Relaxed crystal structures

ScInN2 (Pmn21), relaxed in r2SCAN:
{"group": "Pmn2_1", "cell": {"a": 3.546, "b": 6.11, "c": 5.51}, "sites": [["Sc", "2a", 0, 0.0827, 0], ["In", "2a", 0, 0.4108, 0.5005], ["N", "2a", 0, 0.0713, 0.3834], ["N", "2a", 0, 0.4118, 0.8953]]}

MgIn2ZrN4 (Pmn21), relaxed in r2SCAN:
{"group": "Pmn2_1", "cell": {"a": 7.036, "b": 6.086, "c": 5.545}, "sites": [["In", "4b", 0.2506, 0.3316, 0], ["Mg", "2a", 0, 0.8298, -0.0004], ["Zr", "2a", 0, 0.1653, 0.5001], ["N", "4b", 0.2468, 0.3272, 0.3931], ["N", "2a", 0, 0.8431, 0.3794], ["N", "2a", 0, 0.1585, 0.8748]]}

Y2In3N5 (P21), relaxed in r2SCAN:
{"group": "P2_1", "cell": {"a": 6.372, "b": 5.652, "c": 9.697, "beta": 108.97}, "sites": [["Y", "2a", 0.8208, 0.0001, -0.0082], ["Y", "2a", 0.0374, 0, 0.3984], ["In", "2a", 0.4427, 0.0036, 0.2032], ["In", "2a", 0.6256, 0.0032, 0.5973], ["In", "2a", 0.2308, 0.0058, 0.8005], ["N", "2a", 0.8267, 0.4058, -0.0038], ["N", "2a", 0.4526, 0.3884, 0.212], ["N", "2a", 0.0391, 0.4052, 0.3952], ["N", "2a", 0.6227, 0.3878, 0.6022], ["N", "2a", 0.2375, 0.391, 0.8022]]}

Y2In3N5 (Cmcm), relaxed in r2SCAN:
{"group": "Cmcm", "cell": {"a": 19.237, "b": 6.699, "c": 4.869}, "sites": [["Y", "8g", 0.1016, 0.8217, 0.25], ["In", "4c", 0, 0.3329, 0.25], ["In", "8g", 0.2011, 0.3323, 0.25], ["N", "8g", 0.1005, 0.1671, 0.25], ["N", "4c", 0, 0.6541, 0.25], ["N", "8g", 0.2041, 0.656, 0.25]]}
